Relaxed surfaces of Ba3NaCu2Se3F3 (Pmmn)

Miller indices refer to the conventional cell with roughly a = 13.0 Å, b = 4.3 Å, c = 9.2 Å. A slab's termination, or an adsorbate's site, needn't be the most stable one. Unless it was free, the lattice is the bulk crystal's, which may come from another functional.

A (012) slab (24 Ba, 16 Cu, 24 F, 8 Na and 24 Se atoms), relaxed in r2SCAN with the first 44 atoms held:
96
Lattice="12.7849 0 0 0 13.1062 0 0 0 27.2332" pbc="T T F"
F 6.359 9.83 11.141
Na 12.78 9.83 11.167
F 6.557 1.112 11.317
F 6.557 5.442 11.317
Se 10.095 9.83 11.62
Se 10.296 1.004 11.798
Ba 3.947 1.156 11.835
Ba 3.947 5.397 11.835
Se 10.296 5.549 11.798
Ba 3.86 9.83 11.758
Ba 7.583 7.709 12.225
Ba 7.583 11.95 12.225
Ba 7.67 3.277 12.302
Se 1.234 7.557 12.263
Se 1.234 12.102 12.263
Se 1.435 3.277 12.441
F 4.973 7.665 12.744
F 4.973 11.995 12.744
F 5.171 3.277 12.919
Na 11.535 3.277 12.894
Cu 11.641 7.235 12.988
Cu 11.641 12.425 12.988
Cu 9.866 0.682 14.245
Cu 9.866 5.871 14.245
F 3.551 9.83 14.314
Na 9.972 9.83 14.339
F 3.749 1.112 14.489
F 3.749 5.442 14.489
Se 7.287 9.83 14.792
Ba 1.052 9.83 14.931
Se 7.488 1.004 14.97
Ba 1.139 1.156 15.008
Ba 1.139 5.397 15.008
Se 7.488 5.549 14.97
Se 11.211 7.557 15.436
Ba 4.775 7.709 15.398
Ba 4.775 11.95 15.398
Se 11.211 12.102 15.436
Ba 4.862 3.277 15.475
Se 11.412 3.277 15.614
F 2.165 7.665 15.916
F 2.165 11.995 15.916
F 2.363 3.277 16.092
Na 8.727 3.277 16.067
Na 2.96 9.83 7.784
F 9.312 9.83 7.945
F 9.424 1.156 8.158
F 9.424 5.397 8.158
Cu 2.581 0.221 8.634
Cu 2.581 6.332 8.634
Se 0.353 9.83 8.552
Se 0.386 0.95 8.713
Se 0.386 5.603 8.713
Ba 6.862 9.83 8.684
Ba 6.842 1.163 8.774
Ba 6.842 5.39 8.774
Se 4.417 7.632 8.899
Se 4.417 12.027 8.899
Ba 10.482 7.691 8.992
Ba 10.482 11.968 8.992
Ba 10.641 3.277 9.089
Se 4.509 3.277 9.231
Na 1.765 3.277 9.538
F 7.913 7.637 9.533
F 7.913 12.022 9.533
F 8.106 3.277 9.695
Cu 1.009 7.803 9.748
Cu 1.009 11.857 9.748
Cu 12.648 0.678 11.073
Cu 12.648 5.875 11.073
Cu 8.859 7.231 16.16
Cu 8.859 12.428 16.16
Cu 7.713 1.25 17.485
Cu 7.713 5.304 17.485
F 0.616 9.83 17.538
F 0.809 1.084 17.7
F 0.809 5.469 17.7
Na 6.957 9.83 17.695
Se 4.214 9.83 18.002
Ba 10.866 9.83 18.144
Ba 11.025 1.138 18.242
Ba 11.025 5.415 18.242
Se 4.305 1.079 18.334
Se 4.305 5.474 18.334
Ba 1.86 3.277 18.549
Se 8.336 7.503 18.52
Ba 1.88 7.716 18.459
Ba 1.88 11.943 18.459
Se 8.336 12.156 18.52
Cu 6.141 6.775 18.599
Cu 6.141 12.885 18.599
Se 8.369 3.277 18.682
F 12.083 7.709 19.075
F 12.083 11.95 19.075
F 12.195 3.277 19.288
Na 5.762 3.277 19.449
